Relaxed surfaces of BaSn3 (P63/mmc)

Miller indices refer to the conventional cell with roughly a = 7.2 Å, c = 5.5 Å. A slab's termination, or an adsorbate's site, needn't be the most stable one. Unless it was free, the lattice is the bulk crystal's, which may come from another functional.

A (10-10) slab (4 Ba and 12 Sn atoms), relaxed in r2SCAN:
16
Lattice="5.4153 0 0 0 7.4244 0 0 0 26.5162" pbc="T T F"
Ba 4.061 0 8.207
Sn 4.061 3.712 8.221
Sn 1.354 2.22 9.127
Sn 1.354 5.204 9.127
Sn 4.061 2.201 10.948
Sn 4.061 5.223 10.948
Sn 1.354 3.712 11.851
Ba 1.354 0 12.199
Ba 4.061 3.712 14.318
Sn 4.061 0 14.666
Sn 1.354 1.511 15.568
Sn 1.354 5.913 15.568
Sn 4.061 1.492 17.389
Sn 4.061 5.932 17.389
Sn 1.354 0 18.295
Ba 1.354 3.712 18.309
